Relaxed structures from a DFT study of interstitial H in amorphous InGaZnO4 (cooled at 270 K/ps)

They can include metastable forms and reference structures, such as a clean host or a free molecule. Learned potentials proposed many of the starting structures, and made any amorphous part.

A periodic cell (24 Ga, 24 In, 96 O and 24 Zn atoms), relaxed in r2SCAN:
168
Lattice="13.0541 0 0 0 13.0541 0 0 0 13.0541" pbc="T T T"
O 9.735 1.993 0.324
O 11.183 4.228 0.266
O 4.324 11.798 0.252
In 4.636 6.828 0.423
O 10.001 11.742 0.594
O 7.134 10.297 0.707
O 9.666 8.223 0.787
Zn 3.629 3.414 0.897
Zn 6.702 4.58 0.924
O 0.321 12.247 1.043
In 2.46 12.54 1.024
O 0.086 2.466 1.13
O 4.691 9.181 1.207
O 2.15 10.094 1.187
Ga 11.275 2.615 1.325
Zn 9.475 0.339 1.411
O 8.737 4.974 1.375
In 9.036 10.115 1.457
O 3.029 1.613 1.565
Zn 6.797 1.733 1.627
Ga 0.353 10.087 1.574
Zn 12.39 6.948 1.704
O 5.982 6.087 1.91
O 5.651 3.258 1.982
O 0.416 5.235 1.998
Zn 9.492 6.717 1.996
O 3.055 7.016 2.002
In 5.441 11.094 1.988
Ga 3.116 8.862 2.186
O 5.893 0.175 2.436
O 11.14 0.774 2.501
O 0.138 8.464 2.479
O 8.357 1.308 2.692
O 2.918 4.219 2.709
Ga 12.557 12.688 2.696
Ga 1.988 5.823 2.843
In 1.552 2.404 2.852
O 3.389 12.129 2.862
Zn 4.27 0.973 2.985
O 10.93 3.376 3.008
O 12.536 10.896 3.041
Zn 9.083 4.225 3.1
Zn 4.798 4.537 3.122
O 11.103 6.561 3.184
O 9.831 9.74 3.309
Ga 6.716 6.587 3.516
O 6.881 10.979 3.562
O 8.482 6.189 3.725
O 0.657 0.526 3.828
In 12.377 4.774 3.829
O 3.435 9.18 3.908
In 11.846 9.09 3.969
O 6.339 8.241 4.093
In 7.132 0.015 4.157
In 9.986 1.616 4.169
O 3.096 1.679 4.381
O 1.055 6.176 4.398
Zn 2.448 12.784 4.43
O 5.288 5.78 4.475
O 9.163 12.653 4.549
O 0.654 3.237 4.607
Ga 9.512 10.87 4.727
O 9.025 3.421 4.819
Ga 6.718 9.809 4.968
In 4.514 7.771 5.147
In 9.982 6.483 5.209
Zn 2.226 9.802 5.258
Zn 13.001 1.573 5.436
O 6.939 1.819 5.481
O 0.426 8.993 5.455
O 5.389 12.66 5.475
O 11.421 5.065 5.648
O 11.151 10.928 5.603
O 10.883 8.302 5.709
Ga 1.24 7.306 5.829
O 8.29 10.074 5.876
O 2.456 11.587 5.924
O 11.176 1.456 5.958
In 2.561 2.89 6.03
O 5.263 9.647 6.091
Ga 7.886 3.238 6.219
O 3.219 4.842 6.274
Zn 5.06 5 6.342
O 2.823 8.1 6.278
Ga 5.607 1.095 6.497
Zn 4.398 11.389 6.553
Zn 10.771 12.526 6.569
Zn 12.127 9.683 6.736
O 6.793 4.529 6.842
O 1.268 1.265 6.922
O 8.852 6.95 6.87
Zn 9.334 8.807 6.931
O 4.244 2.144 7.133
O 5.324 6.924 7.095
Zn 1.112 12.351 7.166
O 9.252 0.367 7.319
In 12.52 4.715 7.299
O 0.763 6.464 7.402
Ga 10.36 1.838 7.785
O 8.989 3.146 7.792
O 1.276 3.735 7.776
O 12.292 12.237 7.766
In 7.201 6.394 7.888
Zn 2.464 5.385 7.968
In 4.936 8.76 8.104
O 6.221 0.663 8.202
O 11.783 2.99 8.38
O 4.692 10.841 8.404
O 12.617 9.211 8.534
Zn 7.949 12.943 8.532
Ga 1.171 2.115 8.652
O 9.683 9.69 8.676
O 1.907 11.64 8.726
O 6.943 8.407 8.821
Zn 12.919 7.227 9.027
O 11.835 5.657 9.095
In 4.679 1.657 9.155
O 3.216 8.418 9.162
O 10.553 0.897 9.507
Ga 8.496 3.685 9.496
In 1.684 9.742 9.457
Ga 12.057 12.879 9.479
O 7.525 5.228 9.595
Ga 8.047 9.671 9.555
O 7.4 11.417 9.599
Ga 11.231 9.776 9.656
O 2.728 2.145 9.751
O 2.941 5.464 9.792
O 0.505 0.857 9.868
Ga 5.552 11.393 9.884
Ga 11.662 4.069 9.963
O 8.036 2.06 10.371
In 2.38 12.687 10.421
O 0.862 8.011 10.538
O 11.73 11.337 10.497
O 4.606 12.916 10.476
O 5.254 3.036 10.569
Zn 2.82 7.171 10.584
O 9.992 3.757 10.722
O 11.138 8.485 11.007
O 12.941 3.573 11.131
In 3.427 3.974 11.087
Zn 7.307 6.069 11.328
O 8.376 9.167 11.337
O 5.463 10.1 11.251
O 2.171 10.737 11.254
In 10.04 1.647 11.362
Ga 6.743 2.664 11.562
O 9.243 6.233 11.804
O 11.855 0.703 12.013
Ga 9.659 7.966 12.007
Ga 12.775 8.278 11.957
In 0.633 1.822 12.126
O 2.199 0.503 12.251
O 7.564 4.171 12.267
O 6.355 7.406 12.309
O 3.285 7.823 12.269
Ga 6.73 9.219 12.305
Zn 5.091 0.156 12.364
In 3.622 9.879 12.428
O 2.035 3.597 12.612
In 11.837 11.769 12.6
Ga 9.488 4.614 12.693
O 6.408 1.383 12.799
O 4.538 4.78 12.812
O 12.663 6.723 12.871
In 0.185 4.671 12.974
O 12.537 9.797 12.997

A periodic cell (24 Ga, 1 H, 24 In, 96 O and 24 Zn atoms, charge +1), relaxed in r2SCAN:
169
Lattice="13.0541 0 0 0 13.0541 0 0 0 13.0541" pbc="T T T"
O 11.224 4.248 0.201
O 9.724 2.022 0.257
O 4.337 11.821 0.26
O 9.971 11.793 0.427
In 4.742 6.918 0.503
O 9.651 8.202 0.731
O 7.168 10.278 0.656
Zn 6.707 4.627 1.001
O 2.094 9.985 1.012
O 0.301 12.193 1.022
In 2.499 12.677 0.99
O 0.057 2.423 1.059
Zn 3.764 3.447 1.05
Ga 11.252 2.649 1.233
Zn 9.432 0.353 1.319
In 9.12 10.13 1.314
O 8.77 4.91 1.371
O 4.671 9.223 1.372
Ga 0.353 10.174 1.548
Zn 6.678 1.672 1.685
O 3.085 1.592 1.776
O 6.303 6.37 1.757
Zn 12.34 6.982 1.779
In 5.544 11.094 1.922
O 5.671 3.278 1.972
O 0.475 5.22 2.007
Zn 9.377 6.717 1.953
Ga 3.036 8.876 2.142
O 3.137 7.043 2.163
O 5.779 0.115 2.499
O 11.069 0.666 2.494
O 12.973 8.618 2.501
Ga 12.598 12.791 2.648
O 8.308 1.197 2.67
In 1.451 2.497 2.686
O 2.914 4.164 2.799
O 3.22 12.036 2.841
Ga 2.038 5.791 2.889
O 10.996 3.285 2.977
Zn 9.19 4.264 3.101
O 11.026 6.333 3.079
O 9.942 9.974 3.177
O 13.016 11.087 3.303
Zn 4.077 0.639 3.418
Ga 6.625 6.435 3.527
Zn 4.745 3.696 3.633
O 6.771 10.841 3.639
O 0.751 0.643 3.732
O 8.441 6.225 3.717
In 12.38 4.767 3.809
O 2.443 9.506 3.77
H 1.566 9.117 3.94
In 9.944 1.567 4.12
In 11.852 9.344 4.114
Zn 1.796 11.729 4.076
In 7.071 13.032 4.176
O 5.463 5.281 4.418
O 1.032 6.226 4.402
O 5.964 7.914 4.407
O 0.773 3.248 4.598
O 3.999 2.19 4.69
Ga 9.309 10.793 4.692
O 9.054 12.611 4.66
O 9.087 3.409 4.791
Ga 6.504 9.582 4.968
In 9.971 6.432 5.16
O 5.191 12.844 5.303
Zn 13.03 1.56 5.362
O 6.932 1.89 5.445
In 4.455 6.773 5.474
O 10.838 8.237 5.544
O 11.457 5.037 5.636
O 0.422 9.118 5.584
O 10.984 10.858 5.604
Zn 3.041 9.758 5.676
Ga 1.124 7.421 5.819
O 8.159 9.84 5.782
O 11.203 1.421 5.902
O 2.5 11.569 5.878
In 2.512 3.09 5.983
O 2.891 7.913 6.043
O 5.049 9.8 6.102
Ga 5.311 1.437 6.164
Ga 7.959 3.24 6.201
O 3.358 5.037 6.338
Zn 10.646 12.544 6.446
Zn 4.651 11.696 6.729
O 1.344 1.329 6.82
Zn 5.09 4.444 6.93
O 6.919 4.538 6.912
O 8.969 6.901 6.926
Zn 9.471 8.777 6.86
Zn 12.358 10.138 6.859
Zn 1.254 12.419 7.064
O 9.21 0.443 7.282
O 4.352 2.629 7.268
In 12.546 4.775 7.304
O 0.794 6.528 7.413
O 5.299 6.798 7.401
O 12.316 12.157 7.576
Ga 10.409 1.853 7.758
O 9.069 3.173 7.774
O 1.36 3.793 7.754
O 5.931 0.542 7.861
In 7.29 6.435 7.918
Zn 2.456 5.523 8.045
In 4.951 8.787 8.102
O 11.865 3.009 8.345
Zn 7.736 13.002 8.268
O 4.62 10.863 8.465
Ga 1.192 2.113 8.569
O 12.671 9.245 8.565
O 9.737 9.717 8.603
O 6.97 8.496 8.744
O 1.773 11.707 8.728
O 3.144 8.396 9.03
In 4.774 1.663 9.15
O 11.888 5.681 9.113
Zn 12.941 7.277 9.061
Ga 12.11 12.825 9.318
O 10.623 0.874 9.419
Ga 8.523 3.704 9.463
Ga 8.097 9.745 9.457
In 1.692 9.799 9.46
O 7.386 11.471 9.459
O 2.759 1.851 9.595
O 7.53 5.223 9.606
Ga 11.244 9.759 9.648
O 0.439 0.908 9.791
Ga 11.703 4.073 9.949
O 2.988 5.503 9.864
Ga 5.574 11.4 9.9
O 8.002 2.076 10.312
In 2.439 12.795 10.349
O 11.764 11.353 10.419
O 4.713 12.952 10.487
O 5.229 3.016 10.638
Zn 2.865 7.263 10.6
O 0.904 8.059 10.589
O 10.028 3.718 10.677
O 11.172 8.463 10.986
O 13.037 3.663 11.1
O 8.438 9.206 11.248
O 2.294 10.827 11.182
In 10.034 1.606 11.276
In 3.544 4.13 11.252
Zn 7.308 6.041 11.348
O 5.492 10.133 11.262
Ga 6.776 2.663 11.592
O 9.258 6.205 11.779
Ga 9.669 7.941 11.948
O 11.845 0.765 12.018
In 0.616 1.872 12.028
Ga 12.791 8.316 11.991
O 2.167 0.557 12.227
O 6.354 7.45 12.194
Ga 6.804 9.225 12.213
O 7.563 4.178 12.282
O 3.383 7.861 12.303
Zn 5.196 0.122 12.36
In 3.637 9.927 12.436
In 11.841 11.816 12.509
O 2.106 3.623 12.686
Ga 9.49 4.588 12.686
O 6.501 1.344 12.812
O 4.618 4.862 12.928
In 0.234 4.741 12.961
O 12.736 6.788 12.953
O 12.468 9.847 12.997

A periodic cell (24 Ga, 1 H, 24 In, 96 O and 24 Zn atoms, charge +1), relaxed in HSE06:
169
Lattice="13.0541 0 0 0 13.0541 0 0 0 13.0541" pbc="T T T"
O 11.216 4.283 0.198
O 9.763 2.02 0.256
O 4.327 11.829 0.278
O 9.983 11.784 0.43
In 4.758 6.937 0.505
O 9.643 8.213 0.734
O 7.175 10.28 0.676
O 0.049 2.433 1.044
Zn 6.708 4.64 1.019
O 2.084 9.961 1
O 0.293 12.188 1.026
In 2.491 12.699 0.988
Zn 3.755 3.46 1.054
Ga 11.255 2.696 1.227
Zn 9.462 0.361 1.324
In 9.128 10.137 1.314
O 8.769 4.912 1.377
O 4.662 9.236 1.383
Ga 0.351 10.178 1.538
Zn 6.67 1.665 1.697
O 3.061 1.601 1.768
O 6.3 6.384 1.772
Zn 12.342 6.978 1.776
In 5.541 11.094 1.924
O 5.667 3.279 1.969
O 0.466 5.213 1.993
Zn 9.362 6.723 1.962
O 3.118 7.038 2.128
Ga 3.025 8.864 2.128
O 5.765 0.109 2.515
O 11.06 0.638 2.538
O 12.928 8.636 2.486
O 8.302 1.178 2.67
In 1.433 2.498 2.676
Ga 12.596 12.785 2.652
O 2.898 4.159 2.788
O 3.189 12.055 2.833
Ga 2.032 5.784 2.865
O 11.013 3.283 2.977
Zn 9.227 4.277 3.113
O 11.017 6.316 3.072
O 9.927 10.004 3.178
O 13.018 11.086 3.303
Zn 4.06 0.648 3.418
Ga 6.624 6.432 3.542
Zn 4.736 3.695 3.629
O 0.742 0.656 3.717
O 8.44 6.215 3.733
O 2.421 9.49 3.75
O 6.719 10.843 3.652
In 12.382 4.772 3.808
H 1.542 9.113 3.919
In 9.926 1.541 4.125
In 11.837 9.361 4.104
Zn 1.79 11.713 4.077
In 7.051 13.025 4.181
O 5.446 5.286 4.411
O 1.024 6.214 4.371
O 5.976 7.898 4.439
O 0.78 3.252 4.586
O 3.994 2.195 4.697
Ga 9.307 10.803 4.706
O 9.016 12.609 4.673
O 9.093 3.379 4.788
Ga 6.492 9.578 4.971
In 9.976 6.448 5.159
Zn 13.027 1.57 5.346
O 5.194 12.848 5.335
O 6.924 1.894 5.444
In 4.475 6.753 5.508
O 10.79 8.268 5.51
O 11.475 5.077 5.632
O 0.397 9.078 5.568
Zn 3.039 9.713 5.646
O 10.987 10.867 5.599
Ga 1.119 7.39 5.797
O 8.144 9.85 5.777
O 11.201 1.418 5.894
O 2.491 11.526 5.882
In 2.515 3.081 5.972
O 2.882 7.869 5.999
O 5.03 9.775 6.102
Ga 5.329 1.425 6.196
Ga 7.954 3.242 6.189
O 3.371 5.01 6.357
Zn 10.689 12.549 6.459
Zn 4.597 11.663 6.704
O 1.358 1.314 6.791
Zn 5.1 4.4 6.935
O 6.922 4.563 6.87
O 8.969 6.895 6.924
Zn 9.439 8.777 6.859
Zn 12.35 10.11 6.85
Zn 1.266 12.407 7.081
O 9.242 0.416 7.301
O 4.354 2.609 7.281
In 12.533 4.771 7.309
O 0.794 6.504 7.397
O 5.314 6.815 7.416
O 12.333 12.147 7.594
O 1.342 3.759 7.747
Ga 10.389 1.857 7.757
O 9.019 3.144 7.781
O 5.978 0.589 7.893
In 7.296 6.43 7.911
Zn 2.439 5.485 8.048
In 4.976 8.797 8.111
O 11.799 3.048 8.328
Zn 7.759 12.994 8.283
Ga 1.243 2.07 8.541
O 4.672 10.865 8.459
O 12.675 9.25 8.569
O 9.743 9.704 8.613
O 1.805 11.702 8.74
O 6.984 8.495 8.751
Zn 12.954 7.284 9.045
O 3.161 8.429 9.019
O 11.911 5.683 9.116
In 4.799 1.662 9.172
Ga 12.102 12.839 9.326
O 10.625 0.896 9.429
Ga 8.519 3.7 9.472
Ga 8.108 9.742 9.469
In 1.704 9.806 9.47
O 7.405 11.465 9.478
O 2.786 1.764 9.552
O 7.526 5.22 9.594
Ga 11.251 9.763 9.65
O 0.434 0.927 9.767
Ga 11.694 4.078 9.943
O 2.998 5.507 9.867
Ga 5.594 11.4 9.906
O 8.007 2.09 10.345
O 11.756 11.36 10.416
In 2.458 12.786 10.359
O 4.734 12.945 10.497
Zn 2.883 7.286 10.581
O 0.913 8.073 10.582
O 5.215 3.015 10.665
O 10.024 3.729 10.676
O 11.176 8.472 10.994
O 13.003 3.655 11.117
O 2.326 10.826 11.178
In 10.049 1.627 11.278
In 3.569 4.182 11.276
Zn 7.313 6.05 11.338
O 8.441 9.211 11.258
O 5.506 10.157 11.288
Ga 6.776 2.671 11.612
O 9.256 6.223 11.778
O 11.85 0.747 11.989
In 0.598 1.871 12.016
Ga 9.674 7.954 11.953
Ga 12.8 8.319 11.985
O 2.127 0.547 12.221
O 6.371 7.462 12.207
Ga 6.812 9.236 12.227
O 7.559 4.191 12.289
O 3.429 7.877 12.284
Zn 5.219 0.102 12.364
In 3.645 9.936 12.447
In 11.838 11.813 12.505
O 2.107 3.648 12.658
Ga 9.481 4.615 12.69
O 6.503 1.347 12.82
In 0.233 4.748 12.949
O 4.618 4.889 12.942
O 12.765 6.793 12.947
O 12.486 9.857 12.977

A periodic cell (24 Ga, 1 H, 24 In, 96 O and 24 Zn atoms, charge +1), relaxed in r2SCAN:
169
Lattice="13.0541 0 0 0 13.0541 0 0 0 13.0541" pbc="T T T"
O 11.221 4.255 0.218
O 9.756 1.986 0.306
O 4.335 11.748 0.261
In 4.681 6.707 0.388
O 9.972 11.766 0.452
O 7.113 10.261 0.664
O 9.603 8.204 0.767
Zn 3.764 3.414 1.033
Zn 6.784 4.585 1.031
In 2.535 12.689 1.024
O 0.032 2.366 1.12
O 0.359 12.171 1.059
O 2.263 9.953 1.156
Ga 11.248 2.677 1.264
Zn 9.467 0.323 1.378
O 8.8 4.876 1.379
In 9.064 10.133 1.364
Ga 0.473 10.156 1.578
Zn 6.69 1.715 1.699
O 6.249 6.313 1.713
O 4.845 9.146 1.743
O 3.078 1.591 1.789
Zn 12.37 6.975 1.81
O 3.069 6.923 1.92
O 5.688 3.327 2.039
O 0.45 5.2 2.042
Zn 9.4 6.683 1.956
In 5.541 11.208 1.968
Ga 3.042 8.731 2.267
H 5.45 8.696 2.38
O 5.783 0.186 2.52
O 0.001 8.6 2.498
O 11.086 0.592 2.573
O 8.324 1.216 2.682
In 1.452 2.515 2.715
Ga 12.628 12.751 2.688
O 2.898 4.158 2.757
Ga 2.041 5.786 2.896
O 3.295 12.042 2.875
O 10.992 3.275 3.012
Zn 9.168 4.227 3.138
O 11.03 6.357 3.104
O 10.056 10.028 3.157
O 0.116 11.066 3.34
Zn 4.116 0.723 3.444
Ga 6.622 6.429 3.484
O 6.904 10.962 3.589
Zn 4.69 3.84 3.654
O 8.423 6.154 3.72
O 0.766 0.646 3.776
In 12.388 4.764 3.849
O 6.174 8.146 3.982
O 3.09 8.786 4.04
In 11.979 9.333 4.123
Zn 1.847 11.981 4.107
In 7.105 0.041 4.207
In 9.981 1.562 4.165
O 5.227 5.596 4.401
O 1.073 6.245 4.421
O 0.769 3.247 4.62
O 4.007 2.269 4.654
Ga 9.453 10.864 4.67
O 9.104 12.66 4.698
O 9.074 3.371 4.827
Ga 6.68 9.679 4.906
In 9.988 6.478 5.139
In 4.437 7.572 5.187
O 5.182 12.841 5.311
Zn 13.047 1.601 5.431
O 6.911 1.866 5.465
O 10.884 8.281 5.549
O 11.435 5.053 5.649
Zn 2.364 9.716 5.568
O 11.126 10.92 5.57
O 0.464 9.07 5.674
O 8.297 9.908 5.752
Ga 1.243 7.333 5.907
O 2.451 11.578 5.879
O 11.225 1.435 5.959
In 2.547 3.084 6.043
O 5.184 9.641 5.978
Ga 5.311 1.398 6.243
Ga 7.908 3.235 6.217
O 3.206 5.053 6.326
Zn 5.066 4.946 6.428
O 2.864 8.045 6.52
Zn 4.495 11.481 6.476
Zn 10.722 12.555 6.498
O 6.841 4.564 6.807
O 1.338 1.325 6.897
O 8.959 6.93 6.885
Zn 9.498 8.787 6.868
Zn 12.318 10.088 6.906
O 5.381 6.922 7.059
Zn 1.235 12.438 7.15
O 9.259 0.392 7.337
O 4.232 2.49 7.269
In 12.486 4.774 7.344
O 0.741 6.487 7.469
O 12.335 12.124 7.671
Ga 10.372 1.857 7.794
O 8.984 3.14 7.807
O 1.278 3.788 7.801
O 6.021 0.622 7.934
In 7.272 6.424 7.865
In 4.878 8.744 8.04
Zn 2.455 5.454 8.066
O 4.679 10.836 8.295
Zn 7.759 12.982 8.3
O 11.777 3.032 8.385
Ga 1.202 2.151 8.641
O 12.654 9.235 8.618
O 9.719 9.68 8.632
O 1.922 11.662 8.721
O 6.917 8.429 8.765
In 4.731 1.674 9.136
Zn 12.922 7.245 9.1
O 11.814 5.691 9.157
O 3.302 8.54 9.356
Ga 8.049 9.689 9.45
Ga 12.085 12.831 9.394
O 10.626 0.896 9.474
Ga 8.478 3.676 9.507
In 1.661 9.773 9.489
O 7.367 11.426 9.453
O 7.519 5.223 9.575
Ga 11.214 9.755 9.691
O 0.496 0.853 9.8
O 2.733 2.089 9.776
Ga 5.533 11.376 9.782
O 2.919 5.484 9.903
Ga 11.656 4.08 9.989
O 8.014 2.05 10.385
In 2.385 12.776 10.393
O 4.626 12.897 10.439
O 11.736 11.342 10.466
O 5.241 2.985 10.624
O 0.895 8.02 10.614
O 9.987 3.727 10.74
Zn 2.855 7.208 10.678
O 12.993 3.627 11.116
In 3.402 3.919 11.137
O 11.148 8.492 11.059
O 5.45 10.177 11.243
In 10.035 1.595 11.329
Zn 7.286 6.042 11.315
O 8.388 9.186 11.256
O 2.077 10.844 11.269
Ga 6.741 2.646 11.619
O 9.225 6.218 11.796
O 11.878 0.716 12.012
Ga 9.627 7.953 11.983
Ga 12.786 8.304 12.017
In 0.618 1.864 12.098
O 6.299 7.434 12.175
Ga 6.744 9.221 12.196
Zn 5.175 0.065 12.297
O 2.219 0.574 12.258
O 7.549 4.17 12.287
In 3.566 9.953 12.329
O 3.399 7.915 12.361
In 11.86 11.778 12.56
O 2.028 3.576 12.705
Ga 9.49 4.588 12.661
O 6.414 1.332 12.839
O 4.536 4.716 12.808
In 0.225 4.746 12.968
O 12.72 6.777 12.975
O 12.582 9.841 13.03

A periodic cell (24 Ga, 1 H, 24 In, 96 O and 24 Zn atoms, charge +1), relaxed in HSE06:
169
Lattice="13.0541 0 0 0 13.0541 0 0 0 13.0541" pbc="T T T"
O 11.219 4.266 0.236
O 9.81 1.989 0.316
O 4.331 11.753 0.277
In 4.671 6.713 0.369
O 9.998 11.769 0.449
O 7.139 10.271 0.661
O 9.613 8.212 0.77
Zn 3.731 3.426 0.972
Zn 6.77 4.591 1.034
In 2.528 12.696 1.028
O 0.356 12.178 1.068
O 0.073 2.39 1.184
O 2.255 9.973 1.152
Ga 11.289 2.695 1.288
In 9.092 10.142 1.338
Zn 9.497 0.338 1.378
O 8.782 4.888 1.384
Ga 0.464 10.169 1.573
O 3.074 1.599 1.695
Zn 6.665 1.717 1.705
O 6.217 6.315 1.711
O 4.866 9.182 1.741
Zn 12.322 6.995 1.79
O 3.056 6.978 1.885
In 5.578 11.222 1.946
O 5.673 3.336 2.04
O 0.398 5.272 2.013
Zn 9.368 6.694 1.968
Ga 3.067 8.773 2.252
H 5.456 8.723 2.381
O 5.771 0.185 2.546
O 12.986 8.63 2.477
O 11.089 0.594 2.6
O 2.858 4.237 2.625
O 8.312 1.199 2.678
Ga 12.638 12.771 2.692
In 1.575 2.497 2.822
Ga 1.999 5.841 2.825
O 3.269 12.077 2.88
O 10.979 3.282 3.021
Zn 9.187 4.252 3.145
O 10.997 6.342 3.105
O 10.032 10.059 3.148
O 0.107 11.075 3.337
Zn 4.108 0.738 3.432
Ga 6.602 6.438 3.475
Zn 4.585 3.886 3.594
O 6.897 10.974 3.584
O 8.397 6.161 3.734
O 0.764 0.646 3.798
In 12.389 4.762 3.831
O 6.171 8.162 3.959
O 3.118 8.841 4.016
In 11.95 9.36 4.109
Zn 1.833 11.988 4.115
In 7.114 0.04 4.196
In 9.968 1.565 4.161
O 3.646 2.331 4.414
O 5.189 5.623 4.383
O 1.075 6.244 4.385
O 0.727 3.271 4.616
Ga 9.442 10.878 4.67
O 9.095 12.672 4.712
O 9.055 3.354 4.818
Ga 6.678 9.688 4.889
In 9.99 6.492 5.129
In 4.443 7.62 5.168
Zn 13.028 1.634 5.426
O 5.26 12.801 5.387
O 6.935 1.836 5.522
O 10.845 8.307 5.515
Zn 2.307 9.677 5.547
O 11.448 5.088 5.637
O 11.114 10.922 5.563
O 0.427 9.038 5.659
O 8.283 9.918 5.739
Ga 1.214 7.302 5.88
O 2.435 11.539 5.881
O 11.207 1.442 5.957
O 5.19 9.617 5.973
In 2.574 2.984 6.089
Ga 7.921 3.241 6.225
O 3.253 4.913 6.394
Zn 5.1 5.003 6.378
Zn 4.435 11.415 6.448
Ga 5.54 1.184 6.488
O 2.842 7.989 6.457
Zn 10.746 12.564 6.487
O 6.854 4.568 6.803
O 1.303 1.319 6.907
O 8.958 6.924 6.874
Zn 9.466 8.788 6.859
Zn 12.303 10.074 6.896
O 5.417 6.948 7.032
O 4.219 2.199 7.229
Zn 1.247 12.438 7.172
In 12.473 4.759 7.331
O 9.297 0.365 7.384
O 0.731 6.463 7.445
O 12.341 12.103 7.674
Ga 10.373 1.854 7.801
O 8.978 3.125 7.82
O 1.247 3.768 7.802
In 7.289 6.41 7.863
In 4.935 8.746 8.046
Zn 2.433 5.423 8.059
O 6.162 0.627 8.166
O 4.765 10.83 8.285
O 11.763 3.035 8.386
Zn 7.909 12.962 8.502
O 12.655 9.236 8.616
O 9.72 9.667 8.64
Ga 1.181 2.147 8.655
O 1.972 11.635 8.713
O 6.941 8.411 8.78
O 11.828 5.68 9.144
Zn 12.928 7.24 9.079
In 4.685 1.649 9.193
O 3.308 8.536 9.283
Ga 12.076 12.823 9.386
O 10.635 0.904 9.502
Ga 8.491 3.67 9.522
Ga 8.066 9.664 9.482
In 1.675 9.756 9.472
O 7.532 5.218 9.571
O 7.398 11.398 9.551
Ga 11.219 9.754 9.69
O 0.509 0.811 9.765
O 2.714 2.14 9.783
Ga 5.549 11.383 9.797
O 2.935 5.501 9.888
Ga 11.663 4.084 9.987
O 8.05 2.051 10.418
In 2.34 12.74 10.402
O 4.581 12.874 10.45
O 11.722 11.344 10.464
O 5.237 2.972 10.638
Zn 2.883 7.234 10.646
O 0.903 8.024 10.593
O 9.999 3.737 10.742
O 12.955 3.604 11.147
In 3.401 3.945 11.11
O 11.153 8.498 11.058
Zn 7.295 6.038 11.318
O 8.393 9.162 11.277
O 5.45 10.184 11.261
O 2.081 10.81 11.251
In 10.095 1.629 11.351
Ga 6.751 2.638 11.621
O 9.229 6.216 11.81
O 11.922 0.723 12.018
Ga 9.645 7.944 11.992
Ga 12.8 8.318 11.998
O 2.186 0.542 12.247
In 0.639 1.89 12.18
O 6.305 7.435 12.182
Ga 6.745 9.22 12.206
Zn 5.148 0.078 12.298
O 7.552 4.162 12.292
O 3.432 7.941 12.331
In 3.567 9.971 12.336
In 11.872 11.79 12.553
O 2.013 3.614 12.658
Ga 9.488 4.594 12.684
O 6.402 1.33 12.838
O 4.524 4.741 12.771
O 12.706 6.792 12.946
In 0.21 4.767 12.965
O 12.608 9.862 13.002
